Relaxed crystal structures

Fe5Ga2Al (I4/mmm), relaxed in r2SCAN:
{"group": "I4/mmm", "cell": {"a": 4.345, "c": 10.667}, "sites": [["Fe", "2a", 0, 0, 0], ["Fe", "8g", 0, 0.5, 0.1236], ["Ga", "4e", 0, 0, 0.2447], ["Al", "2b", 0, 0, 0.5]]}

AuGa2Te5 (I4/m), relaxed in r2SCAN:
{"group": "I4/m", "cell": {"a": 8.273, "c": 6.646}, "sites": [["Te", "2a", 0, 0, 0], ["Au", "2b", 0, 0, 0.5], ["Ga", "4d", 0, 0.5, 0.25], ["Te", "8h", 0.1941, 0.3388, 0]]}

Ni5Ga2P (Cmmm), relaxed in r2SCAN:
{"group": "Cmmm", "cell": {"a": 3.801, "b": 27.327, "c": 3.653}, "sites": [["Ga", "2a", 0, 0, 0], ["Ga", "2c", 0.5, 0, 0.5], ["Ni", "4i", 0, 0.4394, 0], ["Ni", "4j", 0, 0.0597, 0.5], ["Ni", "4i", 0, 0.1204, 0], ["Ga", "4j", 0, 0.3775, 0.5], ["Ni", "4i", 0, 0.3156, 0], ["Ni", "4j", 0, 0.1811, 0.5], ["P", "4i", 0, 0.223, 0]]}

Ni5Ga2N (Cmmm), relaxed in r2SCAN:
{"group": "Cmmm", "cell": {"a": 3.792, "b": 24.411, "c": 3.721}, "sites": [["Ga", "2a", 0, 0, 0], ["Ga", "2c", 0.5, 0, 0.5], ["Ni", "4i", 0, 0.4343, 0], ["Ni", "4j", 0, 0.0655, 0.5], ["Ni", "4i", 0, 0.1344, 0], ["Ga", "4j", 0, 0.3659, 0.5], ["Ni", "4i", 0, 0.2922, 0], ["Ni", "4j", 0, 0.209, 0.5], ["N", "4i", 0, 0.2099, 0]]}

Co5Ga2C (Cmmm), relaxed in r2SCAN:
{"group": "Cmmm", "cell": {"a": 3.903, "b": 22.858, "c": 3.906}, "sites": [["Ga", "2a", 0, 0, 0], ["Ga", "2c", 0.5, 0, 0.5], ["Co", "4i", 0, 0.4328, 0], ["Co", "4j", 0, 0.0671, 0.5], ["Co", "4i", 0, 0.1261, 0], ["Ga", "4j", 0, 0.3645, 0.5], ["Co", "4i", 0, 0.2881, 0], ["Co", "4j", 0, 0.2019, 0.5], ["C", "4i", 0, 0.2064, 0]]}

Ni5Ga2N (Imm2), no spin, relaxed in r2SCAN:
{"group": "Imm2", "cell": {"a": 3.777, "b": 7.42, "c": 24.686}, "sites": [["Ni", "2a", 0, 0, 0], ["Ga", "2b", 0, 0.5, -0.0018], ["Ga", "4d", 0, 0.2777, 0.5006], ["Ni", "2b", 0, 0.5, 0.5735], ["Ni", "2a", 0, 0, 0.56], ["Ni", "4d", 0, 0.2559, 0.0667], ["Ga", "2a", 0, 0, 0.1279], ["Ni", "2b", 0, 0.5, 0.1369], ["Ga", "4d", 0, 0.223, 0.634], ["Ni", "2b", 0, 0.5, 0.7074], ["Ni", "2a", 0, 0, 0.7118], ["Ni", "4d", 0, 0.2534, 0.2101], ["N", "2a", 0, 0, 0.2089], ["N", "2b", 0, 0.5, 0.2131], ["Ni", "2b", 0, 0.5, 0.4305], ["Ni", "2a", 0, 0, 0.437], ["Ni", "4d", 0, 0.2506, 0.9339], ["Ni", "2a", 0, 0, 0.8667], ["Ni", "2b", 0, 0.5, 0.8649], ["Ga", "4d", 0, 0.2429, 0.3668], ["Ni", "2b", 0, 0.5, 0.2957], ["Ni", "2a", 0, 0, 0.2909], ["Ni", "4d", 0, 0.2508, 0.7915], ["N", "2a", 0, 0, 0.7924], ["N", "2b", 0, 0.5, 0.7894]]}

Ni5Ga2C (Cmmm), relaxed in r2SCAN:
{"group": "Cmmm", "cell": {"a": 3.739, "b": 74.658, "c": 3.74}, "sites": [["Ni", "2b", 0.5, 0, 0], ["Ni", "2d", 0, 0, 0.5], ["Ni", "4i", 0, 0.0223, 0], ["Ga", "4j", 0, 0.4781, 0.5], ["Ni", "4i", 0, 0.4537, 0], ["Ni", "4j", 0, 0.0478, 0.5], ["C", "4i", 0, 0.0468, 0], ["Ni", "4i", 0, 0.072, 0], ["Ga", "4j", 0, 0.4279, 0.5], ["Ni", "4i", 0, 0.4022, 0], ["Ni", "4j", 0, 0.0959, 0.5], ["C", "4i", 0, 0.0974, 0], ["Ni", "4i", 0, 0.1218, 0], ["Ga", "4j", 0, 0.3779, 0.5], ["Ni", "4i", 0, 0.3556, 0], ["Ni", "4j", 0, 0.1446, 0.5], ["Ga", "4i", 0, 0.1663, 0], ["Ga", "4j", 0, 0.3337, 0.5], ["Ni", "4i", 0, 0.3123, 0], ["Ni", "4j", 0, 0.1885, 0.5], ["Ni", "4i", 0, 0.2107, 0], ["Ga", "4j", 0, 0.2895, 0.5], ["Ni", "4i", 0, 0.2607, 0], ["Ni", "4j", 0, 0.2326, 0.5], ["C", "4i", 0, 0.2353, 0]]}

Ni5Ga2C (Cmm2), relaxed in r2SCAN:
{"group": "Cmm2", "cell": {"a": 7.39, "b": 7.369, "c": 25.512}, "sites": [["Ni", "2a", 0, 0, 0.0319], ["Ni", "2b", 0, 0.5, 0.0342], ["C", "4d", 0.2483, 0, 0.0457], ["Ni", "4c", 0.25, 0.25, 0.0496], ["Ni", "4d", 0.2519, 0, 0.1192], ["Ga", "4e", 0, 0.2525, 0.115], ["Ga", "4c", 0.25, 0.25, 0.1914], ["Ni", "2a", 0, 0, 0.1868], ["Ni", "2b", 0, 0.5, 0.19], ["Ni", "4d", 0.2532, 0, 0.2587], ["Ni", "4e", 0, 0.2527, 0.2604], ["C", "2a", 0, 0, 0.2595], ["Ga", "4c", 0.25, 0.25, 0.3293], ["Ni", "2a", 0, 0, 0.3317], ["Ni", "2b", 0, 0.5, 0.3266], ["Ni", "4d", 0.2474, 0, 0.3988], ["Ni", "4e", 0, 0.2471, 0.3987], ["C", "2b", 0, 0.5, 0.3988], ["Ga", "4c", 0.25, 0.25, 0.4689], ["Ni", "2a", 0, 0, 0.4658], ["Ni", "2b", 0, 0.5, 0.4708], ["Ni", "4d", 0.2533, 0, 0.5393], ["Ni", "4e", 0, 0.2538, 0.539], ["C", "2a", 0, 0, 0.5377], ["Ga", "4c", 0.25, 0.25, 0.6099], ["Ni", "2a", 0, 0, 0.6092], ["Ga", "2b", 0, 0.5, 0.6088], ["Ni", "4d", 0.2491, 0, 0.6759], ["Ni", "4e", 0, 0.2496, 0.6757], ["Ga", "4c", 0.25, 0.25, 0.742], ["Ga", "2a", 0, 0, 0.7437], ["Ni", "2b", 0, 0.5, 0.7417], ["Ni", "4d", 0.2463, 0, 0.8117], ["Ni", "4e", 0, 0.2466, 0.8143], ["C", "2b", 0, 0.5, 0.8126], ["Ga", "4c", 0.25, 0.25, 0.8834], ["Ni", "2a", 0, 0, 0.8834], ["Ni", "2b", 0, 0.5, 0.8855], ["Ni", "4e", 0, 0.2501, 0.9495], ["C", "2a", 0, 0, 0.9565], ["C", "2b", 0, 0.5, 0.9599], ["Ni", "4d", 0.2504, 0, 0.9701]]}
